Relaxed structures: I4/mmm WSi2(110) on R-3m Sr3P2O8(0001)

4 cells of WSi2(110) on 3 of Sr3P2O8(0001), with [1-1-1] along [10-10]; the film is strained by +3.2% and +2.5% in the plane and −0.7% along its normal. The learned potential PET-MAD placed the film on the substrate, for up to three pairs of terminations. DFT then relaxed up to 6 Å on each side of the interface, with the rest of the substrate held and the rest of the film rigid, and the same atoms of each slab alone.

The interface (72 O, 18 P, 48 Si, 27 Sr and 24 W atoms), relaxed in r2SCAN+rVV10:
189
Lattice="0 9.2895 0 -8.0449 -4.6447 0 0 0 44.8" pbc="T T F"
Sr -5.362 -0.001 6.544
Sr -8.043 4.644 6.544
Sr -2.68 4.644 6.544
O -6.611 -2.363 6.915
O -2.692 0.104 6.906
O -6.789 2.265 6.918
O -3.929 2.281 6.915
O -1.425 2.265 6.918
O -5.374 4.748 6.906
O -0.011 4.748 6.906
O -4.107 6.91 6.918
O -1.247 6.926 6.915
P -2.682 1.547 7.45
P -5.364 6.192 7.45
P -0.001 6.192 7.45
Sr -8.043 -1.543 8.856
Sr -2.68 -1.542 8.856
O -5.365 -0.006 8.851
Sr -5.361 3.102 8.856
O -2.683 4.639 8.851
O -0.002 9.284 8.851
O -2.684 1.536 8.992
O -5.366 6.18 8.992
O -0.003 6.18 8.992
P -5.364 -0.001 10.384
P -0.001 -0.001 10.384
P -2.682 4.644 10.384
O -8.043 -3.187 10.891
O -6.628 -0.726 10.895
O -4.103 -0.731 10.895
O -1.265 -0.727 10.895
O -5.362 1.458 10.891
O -6.785 3.913 10.895
O -3.946 3.918 10.895
O -1.422 3.913 10.895
O -2.68 6.102 10.891
Sr -5.363 -3.096 11.418
Sr -2.682 1.548 11.418
Sr 0 6.193 11.418
Sr -2.682 -1.548 12.97
Sr -5.363 3.096 12.97
Sr 0 3.097 12.97
O -6.787 -3.918 13.51
O -5.363 -1.452 13.51
O -6.621 0.726 13.51
O -4.105 0.726 13.51
O -1.258 0.726 13.51
O -2.682 3.192 13.51
O -3.94 5.371 13.51
O -1.424 5.371 13.51
O 0 7.837 13.51
P -5.363 0 14.036
P 0 0 14.036
P -2.682 4.645 14.036
O -2.682 -1.548 15.404
O -5.363 3.096 15.404
O 0 3.097 15.404
Sr -5.363 -3.096 15.484
Sr -2.682 1.548 15.484
Sr 0 6.193 15.484
O -5.363 0 15.565
O 0 0 15.565
O -2.682 4.645 15.565
P -2.682 -1.548 16.933
P -5.363 3.096 16.933
P 0 3.097 16.933
O -6.787 -2.275 17.459
O -3.94 -2.274 17.459
O -2.682 -0.096 17.459
O -6.621 2.37 17.459
O -4.105 2.37 17.459
O -1.258 2.37 17.459
O -5.363 4.549 17.459
O 0 4.549 17.459
O -1.424 7.015 17.459
Sr -5.363 0 17.998
Sr 0 0 17.998
Sr -2.682 4.645 17.998
Sr -5.363 -3.096 19.551
Sr -2.682 1.548 19.551
Sr 0 6.193 19.551
O -6.796 -0.826 20.035
O -6.619 3.848 20.022
O -2.658 6.279 20.021
O -3.95 -0.839 20.077
O -1.433 -0.792 20.062
O -5.385 1.645 20.075
O -0.027 1.624 20.085
O -4.084 3.8 20.063
O -1.29 3.813 20.076
P -5.374 3.111 20.563
P -0.011 3.093 20.56
P -2.675 7.726 20.563
O -8.005 1.788 22.009
O -5.144 6.114 21.992
O -8.027 -1.524 22.08
Sr -5.371 0.003 22.064
O -5.41 3.17 22.088
Sr -8.029 4.521 22.118
Sr -2.769 4.722 22.116
O -2.638 7.664 22.088
O -3.184 1.258 22.291
P -8.014 1.58 23.539
P -5.322 6.206 23.523
P -2.756 1.505 23.751
O -6.623 -3.777 23.948
O -5.325 -1.614 23.968
O -6.742 0.842 23.978
O -1.412 0.819 24.018
O -2.684 3.013 24.02
O -1.22 5.442 23.96
O -4.128 5.491 24.227
O -8.036 2.969 24.252
Sr -8.042 -1.549 24.374
Sr -5.378 3.143 24.411
Sr -2.665 7.704 24.412
O -3.822 0.885 24.748
Si -5.39 -1.451 27.09
Si -6.66 0.69 27.098
W -3.944 0.822 27.147
Si -1.267 0.913 27.121
Si -2.545 3.085 27.115
Si -6.644 5.387 27.16
Si -1.325 5.492 27.162
W -8.003 3.11 27.26
Si -5.337 3.198 27.329
W -3.986 5.45 27.272
Si -2.61 7.694 27.329
W -7.994 -1.52 27.402
Si -7.325 -2.68 29.447
W -5.951 -0.339 29.439
Si -3.322 -0.325 29.387
Si -4.627 1.93 29.388
W -1.996 1.945 29.446
Si -7.341 1.968 29.393
Si -3.307 4.3 29.401
Si -0.626 4.283 29.447
Si -4.652 6.593 29.397
Si -0.614 8.916 29.395
W -5.999 4.291 29.48
W -1.96 6.597 29.481
W -7.998 -1.521 31.686
Si -5.321 -1.511 31.669
Si -6.653 0.792 31.669
W -3.978 0.8 31.684
Si -1.303 0.808 31.67
W -8.001 3.122 31.681
Si -5.323 3.123 31.679
Si -2.635 3.112 31.671
Si -6.657 5.44 31.7
W -3.979 5.444 31.68
Si -1.3 5.449 31.7
Si -2.636 7.765 31.679
Si -7.341 -2.667 33.926
W -5.989 -0.362 33.925
Si -3.318 -0.344 33.926
Si -4.64 1.945 33.926
Si -7.341 1.978 33.926
W -1.966 1.961 33.925
W -5.989 4.283 33.925
Si -3.318 4.3 33.926
Si -0.617 4.267 33.926
Si -4.64 6.589 33.926
W -1.966 6.605 33.925
Si -0.617 8.912 33.926
W -7.999 -1.522 36.117
W -3.976 0.801 36.117
W -7.999 3.123 36.117
W -3.976 5.445 36.117
Si -5.325 -1.511 36.18
Si -6.653 0.79 36.181
Si -1.303 0.811 36.18
Si -5.325 3.133 36.18
Si -2.631 3.112 36.181
Si -6.653 5.434 36.181
Si -1.303 5.456 36.18
Si -2.631 7.757 36.181
W -5.986 -0.362 38.282
W -1.964 1.96 38.282
W -5.986 4.283 38.282
W -1.964 6.605 38.282
Si -7.347 -2.654 38.417
Si -3.324 -0.331 38.417
Si -4.632 1.934 38.415
Si -7.347 1.991 38.417
Si -3.324 4.313 38.417
Si -0.61 4.256 38.415
Si -4.632 6.579 38.415
Si -0.61 8.901 38.415

The strained slab of I4/mmm WSi2(110) alone (48 Si and 24 W atoms), relaxed in r2SCAN+rVV10:
72
Lattice="0 9.2895 0 -8.0449 -4.6447 0 0 0 25.6" pbc="T T F"
Si -5.397 -1.472 7.141
Si -6.69 0.701 7.141
Si -1.374 0.851 7.141
Si -2.668 3.024 7.141
Si -5.397 3.173 7.142
Si -6.69 5.346 7.141
Si -1.374 5.495 7.141
Si -2.668 7.668 7.141
W -4.032 0.775 7.304
W -0.009 3.098 7.304
W -4.032 5.42 7.304
W -0.009 7.742 7.304
Si -7.389 -2.694 9.398
Si -3.366 -0.372 9.398
Si -4.698 1.924 9.398
Si -7.389 1.951 9.398
Si -0.675 4.246 9.398
Si -3.366 4.273 9.399
Si -4.698 6.568 9.398
Si -0.675 8.891 9.398
W -6.043 -0.385 9.454
W -2.021 1.937 9.454
W -6.043 4.26 9.454
W -2.021 6.582 9.454
Si -6.71 -3.875 11.667
Si -2.688 -1.553 11.667
Si -5.376 -1.54 11.667
Si -6.71 0.77 11.667
W -4.032 0.776 11.677
Si -1.354 0.782 11.667
Si -5.376 3.105 11.667
Si -2.688 3.092 11.667
W -0.01 3.098 11.677
W -4.032 5.421 11.677
Si -1.354 5.427 11.667
W -0.01 7.743 11.677
Si -7.394 -2.691 13.917
W -6.043 -0.386 13.916
Si -3.372 -0.368 13.917
Si -4.694 1.921 13.916
W -2.02 1.937 13.916
Si -7.394 1.954 13.917
Si -0.671 4.243 13.916
W -6.043 4.259 13.916
Si -3.372 4.277 13.917
Si -4.694 6.565 13.916
W -2.02 6.581 13.916
Si -0.671 8.888 13.916
W -4.03 0.777 16.108
W -0.008 3.099 16.108
W -4.03 5.421 16.108
W -0.008 7.744 16.108
Si -5.379 -1.535 16.17
Si -6.707 0.766 16.172
Si -1.357 0.787 16.17
Si -5.379 3.11 16.17
Si -2.685 3.088 16.172
Si -6.707 5.41 16.172
Si -1.357 5.432 16.17
Si -2.685 7.733 16.172
W -6.04 -0.386 18.272
W -2.018 1.936 18.272
W -6.04 4.259 18.272
W -2.018 6.581 18.272
Si -7.401 -2.678 18.408
Si -3.378 -0.355 18.408
Si -4.686 1.91 18.406
Si -7.401 1.967 18.408
Si -0.663 4.232 18.406
Si -3.378 4.289 18.408
Si -4.686 6.555 18.406
Si -0.663 8.877 18.406
